Relaxed structures from a DFT study of the coincidence interface of C54 TiSi2(001) with Ta-terminated WC-type TaN(0001)

They can include metastable forms and reference structures, such as a clean host or a free molecule. Learned potentials proposed many of the starting structures, and made any amorphous part.

A slab (N57Si84Ta76Ti42, net moment 4.8 μB), relaxed in r2SCAN with the first 59 atoms held:
259
Lattice="11.873 4.1324 0 2.3153 12.3972 0 0 0 35.4356" pbc="T T F"
N 4.454 2.196 16.443
N 11.844 4.145 16.413
N 8.96 4.377 16.406
N 6.085 4.59 16.401
N 3.201 4.788 16.422
N 10.556 6.762 16.414
N 7.686 6.989 16.389
N 4.837 7.207 16.385
N 1.982 7.398 16.414
N 12.201 9.172 16.403
N 9.325 9.377 16.445
N 6.466 9.595 16.373
N 3.54 9.807 16.379
N 8.063 11.978 16.429
N 5.159 12.203 16.429
N 12.563 14.166 16.431
N 9.671 14.342 16.381
N 1.575 2.393 16.451
N 10.945 11.767 16.456
Ta 7.452 3.585 17.787
Ta 4.952 8.907 17.768
Ta 6.556 11.261 17.847
Ta 4.6 3.892 17.915
Ta 1.677 4.059 17.878
Ta 11.893 5.793 17.889
Ta 8.993 6.063 17.873
Ta 6.201 6.26 17.896
Ta 3.402 6.442 17.878
Ta 10.73 8.451 17.872
Ta 7.803 8.623 17.888
Ta 2.095 9.028 17.915
Ta 12.369 10.837 17.884
Ta 3.634 11.432 17.876
Ta 11.091 13.462 17.886
Ta 8.157 13.649 17.851
Ta 12.641 15.888 17.92
Ta 2.965 1.464 18.008
Ta 9.436 11.041 17.999
Si 5.088 2.686 20.128
Si 5.08 5.472 20.146
Si 10.111 5.504 20.115
Si 7.348 7.04 20.128
Si 12.4 7.008 20.125
Si 2.297 7.098 20.091
Si 11.968 9.564 20.116
Si 7.32 9.838 20.103
Si 5.025 10.939 20.067
Si 9.688 13.972 20.072
Si 12.076 15.005 20.249
Ti 2.792 4.176 20.347
Ti 7.539 4.386 20.287
Ti 4.884 8.118 20.282
Ti 9.619 8.371 20.324
Si 2.646 9.87 20.265
Ti 11.904 12.332 20.334
Ti 2.766 12.532 20.323
Ti 7.364 12.45 20.323
Si 2.771 1.491 20.548
Si 9.625 11.016 20.545
Si 7.796 8.358 5.927
Si 3.682 11.443 5.966
Ti 7.604 5.874 6.6
Ti 9.77 9.926 6.684
Ti 6.072 10.138 6.65
Ti 1.622 1.97 6.773
Ti 9.651 14.166 6.78
Ti 13.092 14.25 6.771
Ti 3.012 4.911 6.867
Si 1.949 7.37 6.926
Si 12.245 8.884 6.944
Si 11.378 12.038 6.909
Si 4.166 2.464 7.004
Si 9.05 3.801 6.982
Si 8.106 11.932 7.047
Si 5.86 4.167 7.066
Si 11.486 4.429 7.06
Si 9.58 7.405 7.103
Si 5.824 7.631 7.078
Si 3.613 9.293 7.072
Si 5.572 12.489 7.105
Ta 7.825 8.595 9.003
Ta 3.7 11.468 8.995
Ta 9.107 5.956 9.139
Ta 6.165 6.184 9.144
Ta 12.309 10.811 9.12
Ta 8.143 13.701 9.137
Ta 2.948 1.523 9.237
Ta 7.47 3.639 9.16
Ta 1.687 4.082 9.17
Ta 11.972 5.837 9.187
Ta 3.307 6.478 9.176
Ta 10.684 8.429 9.168
Ta 4.99 8.853 9.215
Ta 2.06 9.063 9.201
Ta 9.425 11.081 9.163
Ta 6.581 11.254 9.197
Ta 11.06 13.468 9.174
Ta 12.685 15.779 9.236
Ta 4.531 3.871 9.262
N 11.871 4.149 10.613
N 10.567 6.764 10.636
N 7.709 6.964 10.556
N 4.835 7.188 10.643
N 1.937 7.4 10.647
N 12.192 9.155 10.632
N 9.303 9.373 10.58
N 6.47 9.583 10.608
N 3.566 9.824 10.601
N 10.949 11.776 10.625
N 8.061 12.011 10.636
N 5.159 12.197 10.616
N 9.658 14.371 10.629
N 4.465 2.203 10.693
N 1.578 2.414 10.667
N 8.968 4.352 10.657
N 6.08 4.572 10.66
N 3.184 4.823 10.663
N 12.563 14.148 10.663
Ta 7.825 8.644 12.032
Ta 3.677 11.474 12.045
Ta 2.967 1.466 12.1
Ta 7.468 3.636 12.075
Ta 4.58 3.863 12.107
Ta 1.696 4.081 12.09
Ta 11.959 5.818 12.08
Ta 9.082 6.033 12.059
Ta 6.209 6.252 12.059
Ta 3.322 6.475 12.08
Ta 10.691 8.43 12.065
Ta 4.947 8.864 12.06
Ta 2.064 9.078 12.078
Ta 12.311 10.822 12.068
Ta 9.435 11.04 12.065
Ta 6.558 11.259 12.067
Ta 11.051 13.428 12.078
Ta 8.166 13.649 12.08
Ta 12.67 15.82 12.088
N 4.465 2.19 13.546
N 1.584 2.409 13.542
N 11.852 4.15 13.524
N 8.968 4.367 13.52
N 6.087 4.586 13.526
N 3.198 4.804 13.538
N 10.577 6.763 13.52
N 7.705 6.982 13.506
N 4.828 7.196 13.511
N 1.941 7.412 13.526
N 12.193 9.157 13.527
N 9.317 9.375 13.513
N 6.449 9.59 13.503
N 3.559 9.812 13.51
N 10.933 11.759 13.527
N 8.058 11.978 13.524
N 5.169 12.198 13.527
N 12.553 14.152 13.531
N 9.668 14.367 13.525
Ta 4.944 8.867 14.946
Ta 2.964 1.466 15.008
Ta 7.467 3.639 14.962
Ta 4.582 3.856 14.99
Ta 1.7 4.076 14.989
Ta 11.955 5.819 14.985
Ta 9.081 6.038 14.968
Ta 6.202 6.254 14.961
Ta 3.327 6.466 14.976
Ta 10.696 8.433 14.976
Ta 7.826 8.653 14.958
Ta 2.06 9.081 14.977
Ta 12.319 10.821 14.981
Ta 9.441 11.038 14.995
Ta 6.558 11.259 14.968
Ta 3.671 11.476 14.968
Ta 11.054 13.423 14.981
Ta 8.168 13.642 14.978
Ta 12.663 15.821 14.982
Ti 3.786 6.245 22.281
Ti 8.619 6.257 22.27
Si 11.009 7.628 22.346
Si 8.684 3.512 22.37
Si 6.18 4.846 22.353
Si 10.97 4.836 22.382
Si 1.397 4.87 22.368
Si 6.234 7.654 22.35
Si 3.722 8.989 22.366
Si 8.489 9.027 22.437
Ti 6.156 10.381 22.363
Si 13.291 11.804 22.39
Ti 8.56 14.52 22.39
Ti 13.296 14.517 22.433
Ti 1.46 2.142 22.481
Si 3.913 3.478 22.456
Ti 10.943 10.356 22.48
Si 3.855 11.777 22.461
Si 8.53 11.794 22.505
Si 6.19 13.101 22.507
Si 10.86 13.121 22.477
Si 6.25 3.547 24.527
Si 3.78 4.872 24.516
Si 8.538 4.878 24.465
Ti 10.978 6.237 24.521
Ti 1.426 6.264 24.529
Ti 6.201 6.256 24.494
Si 3.836 7.629 24.466
Si 8.638 7.624 24.481
Si 6.137 8.966 24.487
Ti 3.789 10.349 24.54
Si 13.235 13.118 24.532
Ti 10.916 14.557 24.546
Si 13.339 15.916 24.525
Si 1.475 0.7 24.575
Ti 3.856 2.125 24.587
Si 1.492 3.565 24.578
Si 10.923 8.936 24.577
Ti 8.545 10.362 24.582
Si 6.21 11.752 24.592
Si 10.925 11.795 24.585
Si 8.517 13.132 24.598
Ti 9.77 4.19 26.616
Si 7.43 5.606 26.643
Si 4.961 6.942 26.62
Ti 2.614 8.315 26.633
Ti 7.396 8.306 26.614
Si 5.042 9.672 26.639
Si 0.314 1.411 26.672
Si 2.614 2.806 26.688
Si 7.359 2.832 26.662
Ti 5.004 4.191 26.711
Si 2.66 5.625 26.673
Si 9.73 6.879 26.662
Si 9.8 9.673 26.688
Si 2.571 11.034 26.667
Si 7.341 11 26.723
Si 12.085 11.086 26.678
Si 7.374 13.839 26.709
Si 12.132 13.882 26.677
Ti 12.145 8.316 26.787
Ti 4.996 12.443 26.763
Ti 9.722 12.449 26.788
Si 5.033 5.714 28.745
Si 2.664 1.633 28.843
Si 5.026 2.653 28.844
Ti 2.629 4.244 28.785
Ti 7.363 4.263 28.805
Si 9.816 5.448 28.833
Si 12.096 6.703 28.829
Si 2.599 6.984 28.827
Si 7.355 7 28.791
Ti 9.807 8.229 28.806
Ti 4.993 8.299 28.819
Si 2.642 9.657 28.797
Si 12.163 9.932 28.83
Si 9.676 10.831 28.845
Si 4.978 10.869 28.772
Ti 2.645 12.378 28.809
Ti 7.371 12.401 28.804
Ti 12.063 12.529 28.802
Si 9.778 14.07 28.821
Si 12.059 15.311 28.832
Si 7.395 9.589 28.856
